Relaxed structures from a DFT study of Zn on Si's site in SiC (P63mc)

They can include metastable forms and reference structures, such as a clean host or a free molecule. Learned potentials proposed many of the starting structures, and made any amorphous part.

A periodic cell (C48Si47Zn, charge +1, atomic moments summing to 1.8 μB), relaxed in r2SCAN:
96
Lattice="0 0 10.0772 9.2335 5.3309 0 0 10.6619 0" pbc="T T T"
C 1.672 2.742 1.832
C 7.563 8.074 1.836
C 0.002 10.51 1.836
C 3.085 5.338 1.882
C 6.154 5.33 1.887
C 1.538 7.982 1.882
C 4.598 8.003 1.883
C 3.078 10.66 1.885
C 6.142 10.668 1.881
C 9.232 10.663 1.885
C 4.625 13.33 1.882
C 7.69 13.307 1.884
Si 4.618 4.443 2.524
Si 1.539 4.469 2.531
Si 3.078 7.111 2.526
Si 6.135 7.102 2.526
Zn 9.215 7.097 2.513
Si 1.558 9.761 2.528
Si 4.615 9.772 2.522
Si 7.693 9.795 2.527
Si 3.101 12.424 2.531
Si 6.157 12.437 2.526
Si 9.231 12.438 2.523
Si 7.679 15.088 2.527
C 1.54 4.448 4.416
C 4.616 4.442 4.414
C 0 7.108 4.414
C 3.077 7.108 4.414
C 6.15 7.108 4.415
C 1.542 9.768 4.416
C 4.617 9.773 4.413
C 7.692 9.779 4.416
C 3.083 12.437 4.416
C 6.155 12.439 4.413
C 7.691 15.099 4.415
C 0.001 1.778 4.568
Si 1.562 2.678 5.046
Si 4.621 2.667 5.041
Si 0 5.335 5.042
Si 3.082 5.333 5.041
Si 6.153 5.33 5.042
Si 1.539 7.991 5.041
Si 4.612 7.998 5.04
Si 7.672 8.011 5.044
Si 0.001 10.635 5.045
Si 3.081 10.659 5.042
Si 6.152 10.665 5.04
Si 7.694 13.323 5.04
C 1.542 2.667 6.939
C -0.001 5.332 6.926
C 3.08 5.333 6.925
C 6.156 5.331 6.926
C 1.54 7.993 6.925
C 4.614 7.996 6.925
C 7.692 7.999 6.939
C 0.001 10.657 6.94
C 3.079 10.66 6.926
C 6.154 10.664 6.925
C 4.62 13.328 6.925
C 7.694 13.325 6.925
Si 3.087 3.559 7.55
Si 0.001 3.56 7.555
Si 1.54 6.218 7.555
Si 4.618 6.22 7.556
Si 7.691 6.217 7.556
Si 0 8.873 7.552
Si 3.077 8.884 7.556
Si 6.146 8.891 7.551
Si 1.545 11.547 7.555
Si 7.694 11.55 7.556
Si 4.617 11.551 7.555
Si 6.158 14.216 7.556
C 3.091 3.561 9.445
C 1.54 6.216 9.449
C 0 8.869 9.444
C 3.075 8.886 9.45
C 6.142 8.892 9.443
C 1.542 11.548 9.45
C 7.694 11.546 9.45
C 4.615 11.552 9.449
C 0 3.557 9.45
C 4.62 6.221 9.451
C 7.695 6.219 9.453
C 6.159 14.216 9.451
Si 1.539 2.665 10.044
Si 0.001 5.334 10.074
Si 3.08 5.335 10.073
Si 6.155 5.33 10.076
Si 1.542 7.992 10.072
Si 4.61 7.996 10.073
Si 7.691 8 10.054
Si 0.002 10.656 10.054
Si 3.081 10.66 10.073
Si 6.153 10.667 10.071
Si 4.622 13.326 10.073
Si 7.692 13.321 10.074

A periodic cell (C92Si91Zn, charge -2), relaxed in r2SCAN:
184
Lattice="1.5389 7.9964 10.0772 10.7724 7.9964 0 -9.2335 10.6619 0" pbc="T T T"
Si -1.551 2.669 0.026
Si 1.549 2.671 0.027
Si -3.082 5.327 0.004
Si -0.001 5.318 0.009
Si 3.081 5.329 0.004
Si 6.157 5.332 0.005
Si -4.62 7.999 0.003
Si -1.54 7.99 0.005
Si 1.539 7.991 0.005
Si 4.62 7.999 0.004
Si 7.702 7.997 0.008
Si -6.165 10.668 0.009
Si -3.081 10.662 0.003
Si -0.001 10.658 0.002
Si 3.075 10.662 0.002
Si 6.155 10.664 0.003
Si -4.619 13.332 0.006
Si -1.539 13.326 0.003
Si 1.542 13.327 0.001
Si 4.619 13.325 0.003
Si 0.004 15.987 0.004
Si 3.076 15.991 0.004
Si 1.538 18.642 0.026
C 1.658 2.734 1.844
C 9.112 10.73 1.842
C 1.537 18.518 1.843
C -0.001 5.329 1.892
C 3.091 5.354 1.892
C -4.62 8.003 1.891
C -1.541 7.996 1.893
C 1.537 7.996 1.893
C 4.62 8.002 1.892
C 7.697 7.996 1.892
C -6.16 10.663 1.893
C -3.079 10.657 1.892
C -0.003 10.657 1.891
C 3.068 10.659 1.891
C 6.13 10.659 1.89
C -4.591 13.324 1.892
C -1.536 13.315 1.891
C 1.54 13.32 1.89
C 4.618 13.32 1.891
C 7.682 13.35 1.891
C -3.075 15.993 1.892
C -0.013 15.967 1.891
C 3.091 15.97 1.891
Si -1.552 4.421 2.508
Si 1.552 4.422 2.509
Si -3.085 7.111 2.522
Si -0.001 7.096 2.523
Si 3.083 7.112 2.522
Si 6.165 7.112 2.519
Si -4.629 9.78 2.521
Si -1.542 9.77 2.523
Si 1.535 9.771 2.523
Si 4.611 9.776 2.52
Si 7.705 9.792 2.507
Zn 10.77 9.771 2.524
Si -3.074 12.436 2.521
Si 0.002 12.435 2.52
Si 3.078 12.436 2.519
Si 6.158 12.434 2.517
Si -6.168 12.46 2.509
Si -4.616 15.103 2.517
Si -1.539 15.094 2.518
Si 1.539 15.102 2.515
Si 4.617 15.098 2.519
Si 0.023 17.765 2.507
Si 3.052 17.767 2.507
C 1.542 4.439 4.415
C -0.002 7.104 4.418
C 3.08 7.109 4.418
C -4.623 9.774 4.417
C -1.542 9.771 4.418
C 1.537 9.772 4.418
C 4.615 9.773 4.417
C 7.694 9.773 4.413
C -6.157 12.44 4.415
C -3.077 12.436 4.417
C 0.001 12.437 4.415
C 3.078 12.438 4.414
C 6.156 12.437 4.414
C 9.23 12.435 4.414
C -4.615 15.104 4.415
C -1.539 15.101 4.415
C 1.538 15.102 4.413
C 4.616 15.102 4.416
C 7.691 15.105 4.419
C -3.075 17.77 4.416
C 0.002 17.765 4.414
C 3.073 17.766 4.414
C 1.538 20.432 4.562
Si -0.001 5.316 5.032
Si -1.54 7.992 5.042
Si 1.537 7.992 5.041
Si 4.62 7.995 5.041
Si 9.255 10.647 5.046
Si -3.084 10.66 5.038
Si -0.002 10.66 5.043
Si 3.078 10.661 5.042
Si 6.164 10.658 5.037
Si -4.625 13.324 5.036
Si -1.54 13.326 5.039
Si 1.539 13.328 5.041
Si 4.619 13.327 5.038
Si 7.7 13.321 5.038
Si -6.16 15.986 5.036
Si -3.078 15.993 5.038
Si 0.001 15.998 5.037
Si 3.074 15.999 5.037
Si 6.152 15.994 5.04
Si -1.529 18.662 5.033
Si 1.537 18.681 5.046
Si 4.603 18.663 5.032
Si 3.055 21.31 5.046
C 1.538 7.991 6.928
C -3.083 10.659 6.924
C -0.003 10.659 6.928
C 3.078 10.661 6.928
C 6.156 10.661 6.926
C -4.613 13.328 6.928
C -1.539 13.329 6.924
C 1.538 13.324 6.928
C 4.615 13.331 6.925
C 7.691 13.328 6.931
C 10.769 13.32 6.924
C -6.149 15.991 6.925
C -3.075 15.994 6.929
C 0 15.989 6.931
C 3.077 15.989 6.931
C 6.152 15.994 6.93
C 9.232 15.989 6.93
C -4.616 18.659 6.93
C -1.537 18.658 6.93
C 4.613 18.658 6.928
C -0.014 21.329 6.95
C 3.093 21.33 6.95
C 1.539 18.64 6.951
Si 0 8.881 7.569
Si 3.075 8.883 7.569
Si 1.538 11.546 7.569
Si 7.694 11.549 7.569
Si -1.545 11.552 7.556
Si 4.621 11.553 7.557
Si -3.078 14.217 7.56
Si 0 14.214 7.562
Si 3.076 14.214 7.563
Si 6.155 14.216 7.561
Si 9.235 14.21 7.561
Si -7.695 16.869 7.556
Si -4.616 16.882 7.562
Si -1.536 16.883 7.56
Si 1.538 16.878 7.569
Si 4.612 16.884 7.56
Si 7.694 16.881 7.561
Si -3.075 19.547 7.561
Si 0.004 19.547 7.562
Si 3.072 19.548 7.562
Si 6.15 19.547 7.558
Si 1.539 22.204 7.562
Si 4.62 22.212 7.567
C -1.553 11.556 9.432
C 4.628 11.558 9.434
C 3.078 24.86 9.433
C 3.075 8.885 9.455
C 1.537 11.546 9.455
C -3.079 14.22 9.454
C -0.002 14.212 9.456
C 3.078 14.214 9.457
C 6.158 14.22 9.455
C 9.235 14.213 9.456
C -4.617 16.884 9.456
C -1.538 16.88 9.457
C 1.538 16.873 9.464
C 4.616 16.881 9.456
C 7.696 16.882 9.454
C 10.773 16.879 9.454
C -3.079 19.547 9.456
C -0.002 19.543 9.461
C 3.077 19.545 9.46
C 6.151 19.545 9.452
C -1.539 22.214 9.462
C 1.539 22.206 9.458
C 4.625 22.21 9.46

A periodic cell (C92Si91Zn, atomic moments summing to 1.2 μB), relaxed in r2SCAN:
184
Lattice="1.5389 7.9964 10.0772 10.7724 7.9964 0 -9.2335 10.6619 0" pbc="T T T"
Si -3.077 5.332 0
Si 0 5.33 0
Si 6.156 5.334 0.003
Si -4.617 7.997 0.002
Si -1.541 7.994 0.006
Si 1.54 7.994 0.005
Si 4.617 7.998 0.002
Si 7.697 7.997 0.002
Si -6.156 10.663 0
Si -3.08 10.663 0.004
Si -0.002 10.658 0.004
Si 3.077 10.661 0.003
Si 6.155 10.66 0.001
Si -4.617 13.333 0.001
Si -1.541 13.328 0.004
Si 1.539 13.326 0.002
Si 4.619 13.327 0.003
Si 0 15.993 0.001
Si 3.081 15.992 0
C 1.648 2.726 1.815
C 9.091 10.738 1.833
C 1.535 18.5 1.831
C 0.001 5.332 1.889
C 3.089 5.346 1.886
C -4.617 7.998 1.891
C -1.539 7.996 1.893
C 1.541 7.996 1.892
C 4.618 8.001 1.89
C 7.691 7.995 1.892
C -6.154 10.662 1.889
C -3.077 10.661 1.892
C -0.001 10.661 1.892
C 3.074 10.662 1.891
C 6.14 10.664 1.89
C -4.597 13.329 1.889
C -1.534 13.325 1.892
C 1.541 13.325 1.891
C 4.618 13.325 1.891
C 7.686 13.339 1.889
C -3.076 15.996 1.891
C -0.005 15.98 1.89
C 3.084 15.979 1.889
Si 1.549 4.439 2.509
Si -1.537 4.459 2.534
Si -3.078 7.116 2.526
Si 0.002 7.108 2.521
Si 3.081 7.112 2.519
Si 6.153 7.108 2.523
Si -4.616 9.777 2.523
Si -1.54 9.773 2.522
Si 1.536 9.772 2.52
Si 4.608 9.772 2.524
Si 7.68 9.764 2.537
Si -6.152 12.449 2.511
Si -3.073 12.438 2.521
Si 0.002 12.437 2.521
Si 3.078 12.438 2.523
Si 6.157 12.438 2.526
Si -4.615 15.105 2.519
Si -1.545 15.099 2.524
Si 1.539 15.102 2.525
Si 4.624 15.101 2.525
Si -0.013 17.764 2.537
Si 3.091 17.764 2.534
Zn 10.824 9.801 2.551
C 1.537 4.438 4.41
C 0 7.107 4.415
C 3.077 7.107 4.413
C -4.619 9.774 4.417
C -1.539 9.773 4.416
C 1.538 9.773 4.413
C 4.613 9.773 4.416
C 7.687 9.771 4.423
C -6.161 12.441 4.412
C -3.078 12.438 4.415
C -0.001 12.438 4.415
C 3.077 12.439 4.415
C 6.154 12.438 4.418
C 9.229 12.436 4.421
C -4.617 15.104 4.414
C -1.541 15.103 4.417
C 1.538 15.104 4.419
C 4.616 15.106 4.417
C 7.693 15.105 4.418
C -3.08 17.769 4.417
C -0.006 17.765 4.425
C 3.073 17.77 4.423
C 1.511 20.422 4.552
Si 0 5.326 5.036
Si -1.539 7.995 5.039
Si 1.539 7.996 5.036
Si 4.615 7.995 5.04
Si -3.079 10.662 5.038
Si 0 10.661 5.038
Si 3.076 10.662 5.039
Si 6.154 10.66 5.042
Si -4.622 13.326 5.036
Si -1.54 13.327 5.038
Si 1.538 13.327 5.04
Si 4.616 13.33 5.039
Si 7.694 13.327 5.044
Si -6.158 15.988 5.034
Si -3.08 15.992 5.04
Si -0.002 15.99 5.045
Si 3.076 15.994 5.044
Si 6.154 15.995 5.042
Si -1.542 18.657 5.047
Si 4.613 18.663 5.039
Si 3.068 21.319 5.042
Si 9.227 10.656 5.063
Si 1.529 18.658 5.063
C 1.54 7.995 6.924
C -3.079 10.661 6.926
C 0 10.661 6.926
C 3.08 10.664 6.924
C 6.157 10.662 6.925
C -4.617 13.327 6.928
C -1.54 13.327 6.926
C 1.539 13.328 6.927
C 4.619 13.332 6.922
C 7.693 13.329 6.932
C 10.771 13.325 6.925
C -6.154 15.99 6.924
C -3.079 15.992 6.929
C -0.001 15.989 6.934
C 3.077 15.992 6.933
C 6.156 15.996 6.93
C 9.234 15.993 6.927
C -4.616 18.658 6.926
C -1.54 18.657 6.933
C 4.615 18.659 6.929
C 3.079 21.324 6.942
C 1.537 18.641 6.955
C -0.015 21.331 6.955
Si -1.541 11.551 7.549
Si 4.624 11.556 7.548
Si -7.694 16.877 7.548
Si 0 8.883 7.554
Si 3.081 8.887 7.555
Si 1.542 11.552 7.555
Si 7.688 11.554 7.57
Si -3.078 14.215 7.558
Si -0.001 14.213 7.559
Si 3.08 14.215 7.558
Si 6.156 14.219 7.559
Si 9.234 14.216 7.558
Si -4.617 16.882 7.557
Si -1.539 16.88 7.562
Si 1.537 16.873 7.572
Si 4.616 16.883 7.56
Si 7.696 16.882 7.559
Si -3.079 19.549 7.56
Si -0.001 19.546 7.567
Si 3.075 19.544 7.564
Si 6.154 19.547 7.559
Si 1.535 22.211 7.562
Si 4.618 22.213 7.561
C 3.083 8.888 9.446
C -1.548 11.555 9.443
C 1.544 11.553 9.446
C 4.635 11.562 9.423
C 10.774 16.881 9.448
C 3.08 24.866 9.439
C -3.078 14.216 9.453
C -0.001 14.215 9.454
C 3.079 14.216 9.453
C 6.159 14.221 9.452
C 9.236 14.218 9.454
C -4.616 16.881 9.452
C -1.539 16.881 9.457
C 1.538 16.874 9.464
C 4.616 16.882 9.456
C 7.696 16.882 9.454
C -3.077 19.549 9.455
C -0.001 19.546 9.461
C 3.077 19.545 9.46
C 6.155 19.547 9.455
C -1.539 22.217 9.461
C 1.539 22.212 9.459
C 4.619 22.21 9.457
Si 1.546 7.998 10.057
Si 0.008 10.663 10.056
Si 3.102 10.675 10.063
Si 4.622 13.328 10.074

A periodic cell (C92Si91Zn, charge -1, atomic moments summing to 0.6 μB), relaxed in r2SCAN:
184
Lattice="1.5389 7.9964 10.0772 10.7724 7.9964 0 -9.2335 10.6619 0" pbc="T T T"
Si 1.556 2.674 0.018
Si -3.078 5.328 -0.001
Si 0.002 5.322 0.006
Si 3.085 5.33 0.003
Si 6.16 5.333 0.003
Si -4.619 7.997 0.002
Si -1.54 7.992 0.006
Si 1.539 7.992 0.006
Si 4.618 7.998 0.002
Si 7.698 7.998 0.001
Si -6.161 10.667 0.005
Si -3.081 10.662 0.005
Si -0.003 10.658 0.006
Si 3.074 10.661 0.005
Si 6.154 10.664 0.002
Si -4.614 13.333 0.007
Si -1.538 13.327 0.006
Si 1.54 13.327 0.005
Si 4.617 13.328 0.005
Si 0.003 15.991 0.002
Si 3.077 15.994 0.002
C 1.66 2.729 1.841
C 9.098 10.708 1.825
C 1.515 18.518 1.823
C 0.006 5.324 1.891
C 3.095 5.352 1.89
C -4.619 7.997 1.89
C -1.539 7.992 1.893
C 1.542 7.994 1.893
C 4.617 8.003 1.89
C 7.685 7.993 1.887
C -6.156 10.67 1.891
C -3.078 10.659 1.894
C -0.003 10.659 1.895
C 3.068 10.661 1.894
C 6.128 10.663 1.89
C -4.586 13.329 1.893
C -1.531 13.321 1.895
C 1.542 13.326 1.895
C 4.617 13.325 1.893
C 7.689 13.332 1.888
C -3.073 15.996 1.89
C -0.01 15.975 1.891
C 3.079 15.988 1.891
Si -1.53 4.427 2.523
Si 1.562 4.427 2.513
Si -3.079 7.109 2.522
Si 0.003 7.097 2.519
Si 3.086 7.11 2.52
Si 6.155 7.11 2.52
Si -4.624 9.779 2.52
Si -1.542 9.769 2.522
Si 1.533 9.769 2.522
Si 4.607 9.774 2.522
Si 7.684 9.772 2.519
Si -3.07 12.439 2.521
Si 0.003 12.437 2.523
Si 3.078 12.437 2.524
Si 6.157 12.434 2.523
Si -6.151 12.465 2.514
Si -4.611 15.106 2.518
Si -1.542 15.098 2.522
Si 1.536 15.106 2.524
Si 4.618 15.104 2.523
Si -0.007 17.766 2.521
Si 3.072 17.786 2.526
Zn 10.807 9.794 2.551
C 1.543 4.44 4.415
C 0.001 7.106 4.414
C 3.078 7.107 4.415
C -4.617 9.773 4.414
C -1.538 9.773 4.416
C 1.539 9.773 4.415
C 4.615 9.774 4.416
C 7.693 9.772 4.415
C -6.154 12.443 4.418
C -3.075 12.439 4.417
C 0.001 12.439 4.418
C 3.079 12.439 4.418
C 6.156 12.437 4.416
C 9.234 12.432 4.416
C -4.615 15.104 4.415
C -1.54 15.105 4.417
C 1.538 15.105 4.419
C 4.616 15.106 4.416
C 7.694 15.103 4.415
C -3.081 17.769 4.416
C -0.002 17.771 4.419
C 3.073 17.775 4.421
C 1.54 20.438 4.56
Si 0.003 5.321 5.031
Si -1.538 7.993 5.037
Si 1.54 7.994 5.038
Si 4.615 7.996 5.04
Si -3.08 10.662 5.037
Si 0.001 10.661 5.041
Si 3.078 10.661 5.043
Si 6.162 10.658 5.039
Si -4.622 13.326 5.038
Si -1.54 13.33 5.039
Si 1.54 13.329 5.042
Si 4.619 13.329 5.038
Si 7.7 13.321 5.039
Si -6.158 15.986 5.036
Si -3.081 15.993 5.038
Si 0 16 5.041
Si 3.076 16.002 5.04
Si 6.155 15.994 5.039
Si -1.538 18.66 5.037
Si 4.612 18.667 5.035
Si 9.248 10.647 5.056
Si 1.533 18.68 5.058
Si 3.064 21.315 5.055
C 1.54 7.996 6.924
C -3.08 10.661 6.923
C 0 10.664 6.926
C 3.081 10.665 6.928
C 6.16 10.662 6.926
C -4.615 13.328 6.931
C -1.538 13.33 6.925
C 1.541 13.329 6.929
C 4.62 13.33 6.923
C 7.696 13.327 6.929
C 10.772 13.324 6.922
C -6.152 15.99 6.926
C -3.079 15.993 6.929
C 0.001 15.992 6.933
C 3.077 15.993 6.932
C 6.156 15.995 6.928
C 9.233 15.992 6.924
C -4.615 18.659 6.928
C -1.54 18.657 6.931
C 4.616 18.659 6.929
C 1.537 18.644 6.956
C -0.012 21.329 6.953
C 3.092 21.33 6.955
Si -7.694 16.875 7.55
Si 0 8.883 7.556
Si 3.079 8.887 7.564
Si -1.544 11.552 7.551
Si 1.543 11.551 7.565
Si 4.625 11.553 7.556
Si 7.695 11.551 7.57
Si -3.078 14.215 7.558
Si 0.001 14.215 7.56
Si 3.082 14.215 7.56
Si 6.159 14.217 7.558
Si 9.237 14.214 7.556
Si -4.619 16.883 7.559
Si -1.54 16.881 7.56
Si 1.539 16.88 7.572
Si 4.617 16.883 7.56
Si 7.696 16.882 7.558
Si -3.078 19.549 7.561
Si 0 19.547 7.567
Si 3.075 19.548 7.566
Si 6.154 19.547 7.559
Si 1.54 22.21 7.563
Si 4.619 22.213 7.568
C -1.552 11.556 9.433
C 4.633 11.559 9.432
C 10.769 16.879 9.442
C 3.079 24.863 9.432
C 3.079 8.887 9.451
C 1.541 11.549 9.452
C -3.079 14.216 9.453
C 0 14.214 9.454
C 3.08 14.214 9.454
C 6.162 14.221 9.452
C 9.238 14.217 9.451
C -4.617 16.882 9.454
C -1.539 16.88 9.456
C 1.538 16.874 9.465
C 4.615 16.881 9.456
C 7.695 16.883 9.452
C -3.077 19.549 9.456
C -0.002 19.544 9.464
C 3.076 19.544 9.463
C 6.151 19.547 9.455
C -1.536 22.216 9.461
C 1.54 22.21 9.46
C 4.622 22.212 9.463
Si 1.536 7.992 10.067
Si -0.005 10.66 10.069

A periodic cell (C92Si91Zn, charge +1, atomic moments summing to 1.8 μB), relaxed in r2SCAN:
184
Lattice="1.5389 7.9964 10.0772 10.7724 7.9964 0 -9.2335 10.6619 0" pbc="T T T"
Si -0.001 5.333 -0.001
Si 6.154 5.333 0.002
Si -4.616 7.997 0.001
Si -1.541 7.997 0.002
Si 1.539 7.997 0.002
Si 4.615 7.998 0
Si -6.154 10.661 0
Si -3.079 10.661 0.002
Si -0.001 10.661 0.002
Si 3.077 10.66 0.001
Si -4.615 13.327 0
Si -1.54 13.327 0.001
Si 1.539 13.326 0.001
Si 4.619 13.326 0
C 1.673 2.746 1.836
C 9.102 10.739 1.833
C 1.537 18.506 1.839
C 0 5.337 1.89
C 3.09 5.345 1.887
C -4.617 7.997 1.889
C -1.539 7.999 1.89
C 1.539 7.999 1.89
C 4.617 7.998 1.889
C 7.69 7.992 1.89
C -6.154 10.659 1.892
C -3.077 10.66 1.89
C -0.001 10.662 1.889
C 3.074 10.662 1.888
C 6.139 10.665 1.886
C -4.601 13.33 1.889
C -1.537 13.324 1.889
C 1.539 13.324 1.888
C 4.616 13.325 1.887
C 7.683 13.341 1.886
C -3.078 15.992 1.89
C -0.006 15.974 1.887
C 3.083 15.974 1.887
Si -1.542 4.466 2.527
Si 1.542 4.469 2.53
Si -3.077 7.119 2.524
Si 0 7.116 2.521
Si 3.077 7.12 2.524
Si 6.149 7.106 2.523
Si -4.612 9.772 2.523
Si -1.538 9.774 2.521
Si 1.536 9.775 2.52
Si 4.606 9.772 2.524
Si 7.675 9.764 2.528
Zn 10.766 9.764 2.512
Si -6.134 12.429 2.532
Si -3.07 12.432 2.525
Si 0.001 12.437 2.521
Si 3.078 12.438 2.521
Si 6.154 12.441 2.523
Si -4.615 15.105 2.524
Si -1.548 15.096 2.525
Si 1.538 15.098 2.523
Si 4.626 15.099 2.524
Si -0.018 17.753 2.529
Si 3.092 17.754 2.529
C 1.542 4.449 4.418
C -0.001 7.109 4.415
C 3.078 7.111 4.415
C -4.618 9.773 4.416
C -1.54 9.773 4.414
C 1.537 9.773 4.413
C 4.614 9.773 4.415
C 7.69 9.771 4.416
C -6.149 12.437 4.419
C -3.075 12.437 4.416
C 0 12.438 4.413
C 3.077 12.438 4.413
C 6.154 12.439 4.415
C 9.23 12.444 4.416
C -4.615 15.104 4.416
C -1.541 15.102 4.416
C 1.538 15.102 4.416
C 4.618 15.102 4.415
C 7.693 15.107 4.416
C -3.079 17.77 4.416
C -0.004 17.763 4.419
C 3.08 17.762 4.418
C 1.541 20.434 4.576
Si -0.001 5.336 5.04
Si -1.54 7.998 5.039
Si 1.538 7.999 5.038
Si 4.617 7.998 5.041
Si -3.078 10.66 5.039
Si -0.001 10.661 5.036
Si 3.074 10.661 5.037
Si 6.15 10.663 5.039
Si 9.211 10.675 5.049
Si -4.609 13.328 5.042
Si -1.537 13.325 5.038
Si 1.538 13.325 5.038
Si 4.614 13.326 5.038
Si 7.688 13.332 5.042
Si -6.149 15.999 5.04
Si -3.077 15.993 5.042
Si -0.002 15.984 5.043
Si 3.078 15.984 5.043
Si 6.154 15.992 5.042
Si 1.539 18.629 5.049
Si -1.543 18.655 5.045
Si 4.619 18.655 5.044
Si 3.103 21.338 5.047
C 1.539 7.996 6.926
C -3.08 10.66 6.926
C -0.002 10.661 6.925
C 3.076 10.661 6.925
C 6.155 10.662 6.925
C -4.614 13.327 6.928
C -1.538 13.328 6.925
C 1.538 13.327 6.926
C 4.616 13.328 6.926
C 7.692 13.33 6.928
C 10.77 13.327 6.926
C -6.151 15.994 6.926
C -3.077 15.993 6.929
C -0.001 15.99 6.93
C 3.078 15.989 6.929
C 6.154 15.994 6.929
C 9.232 15.993 6.927
C -4.616 18.659 6.928
C -1.54 18.658 6.93
C 1.538 18.652 6.942
C 4.617 18.657 6.929
C -0.006 21.327 6.943
C 3.083 21.326 6.941
Si -1.542 11.551 7.547
Si 4.617 11.551 7.548
Si -7.693 16.879 7.548
Si -0.002 8.884 7.552
Si 3.079 8.884 7.553
Si 1.537 11.552 7.551
Si 7.686 11.556 7.563
Si -3.075 14.216 7.558
Si 0 14.213 7.559
Si 3.077 14.213 7.559
Si 6.153 14.218 7.558
Si 9.231 14.218 7.558
Si -4.614 16.884 7.559
Si -1.539 16.879 7.561
Si 1.538 16.87 7.565
Si 4.616 16.879 7.561
Si 7.693 16.88 7.558
Si -3.079 19.548 7.559
Si -0.004 19.544 7.563
Si 3.081 19.544 7.561
Si 6.157 19.546 7.558
Si 1.539 22.215 7.56
Si 4.627 22.217 7.561
C -1.552 11.557 9.441
C 1.537 11.553 9.448
C 4.627 11.558 9.442
C 10.769 16.879 9.449
C 3.078 24.863 9.441
C 3.078 8.884 9.451
C -3.079 14.218 9.453
C 0 14.216 9.454
C 3.077 14.216 9.454
C 6.156 14.218 9.453
C 9.233 14.216 9.453
C -4.617 16.882 9.454
C -1.539 16.882 9.454
C 1.538 16.88 9.457
C 4.615 16.881 9.454
C 7.694 16.881 9.453
C -3.078 19.548 9.454
C -0.001 19.547 9.456
C 3.077 19.546 9.454
C 6.153 19.547 9.452
C -1.539 22.214 9.457
C 1.538 22.21 9.453
C 4.618 22.21 9.453
Si 1.537 7.993 10.056
Si -0.003 10.663 10.05
Si 3.078 10.664 10.051
Si -1.54 13.331 10.075
Si 4.617 13.332 10.075
Si 9.23 15.992 10.076
Si 7.691 18.657 10.074
Si 1.535 23.987 10.076
Si 4.62 23.987 10.076

A periodic cell (C48Si47Zn, charge +1, net moment 3 μB), relaxed in HSE06:
96
Lattice="0 0 10.0772 9.2335 5.3309 0 0 10.6619 0" pbc="T T T"
C 1.684 2.749 1.827
C 7.551 8.08 1.826
C 0.001 10.496 1.826
C -0.001 5.336 1.887
C 3.083 5.338 1.886
C 6.151 5.328 1.889
C 1.539 7.985 1.883
C 4.598 8.001 1.884
C 3.082 10.659 1.887
C 6.144 10.669 1.883
C 4.624 13.328 1.886
C 7.689 13.309 1.884
Si 4.614 4.441 2.525
Si 1.538 4.474 2.533
Si 3.077 7.11 2.527
Si 6.128 7.098 2.527
Zn 9.218 7.1 2.512
Si 1.565 9.759 2.53
Si 4.619 9.769 2.522
Si 7.694 9.802 2.529
Si 3.106 12.421 2.534
Si 6.157 12.437 2.527
Si 9.23 12.443 2.522
Si 7.672 15.085 2.528
C 1.541 4.448 4.418
C 4.616 4.442 4.415
C 0 7.107 4.414
C 3.077 7.107 4.414
C 6.148 7.107 4.415
C 1.544 9.768 4.416
C 4.616 9.774 4.414
C 7.692 9.78 4.415
C 3.084 12.437 4.418
C 6.155 12.438 4.414
C 7.691 15.098 4.415
C -0.001 1.776 4.581
Si 1.567 2.681 5.048
Si 0 5.334 5.043
Si 3.083 5.335 5.042
Si 6.154 5.329 5.043
Si 1.54 7.99 5.04
Si 4.611 7.999 5.04
Si 7.665 8.014 5.045
Si 0.001 10.628 5.046
Si 3.081 10.66 5.044
Si 6.151 10.665 5.04
Si 4.623 13.329 5.042
Si 7.694 13.321 5.04
C 1.546 2.669 6.939
C 0.002 5.331 6.927
C 3.08 5.334 6.926
C 6.154 5.33 6.927
C 1.541 7.993 6.925
C 4.612 7.996 6.925
C 7.689 7.999 6.936
C 0 10.654 6.937
C 3.079 10.662 6.928
C 6.154 10.665 6.925
C 4.621 13.327 6.926
C 7.692 13.322 6.925
Si 0 8.871 7.55
Si 6.144 8.891 7.55
Si 0 3.557 7.551
Si 3.091 3.561 7.553
Si 1.541 6.219 7.559
Si 4.618 6.221 7.559
Si 7.691 6.217 7.551
Si 3.076 8.886 7.558
Si 1.543 11.547 7.551
Si 7.695 11.548 7.558
Si 4.618 11.552 7.559
Si 6.158 14.215 7.559
C 0.001 3.557 9.447
C 3.092 3.562 9.447
C 7.691 6.217 9.447
C 0 8.869 9.441
C 6.142 8.892 9.441
C 1.543 11.549 9.447
C 1.54 6.219 9.453
C 4.618 6.222 9.454
C 3.076 8.886 9.452
C 7.696 11.547 9.452
C 4.617 11.552 9.453
C 6.158 14.215 9.454
Si 1.541 2.666 10.036
Si 7.69 7.999 10.039
Si 0 10.656 10.038
Si 0.001 5.333 10.074
Si 3.078 5.335 10.075
Si 6.152 5.329 10.075
Si 1.541 7.995 10.071
Si 4.612 7.997 10.073
Si 3.081 10.661 10.074
Si 6.155 10.664 10.072
Si 4.62 13.326 10.075
Si 7.692 13.322 10.073
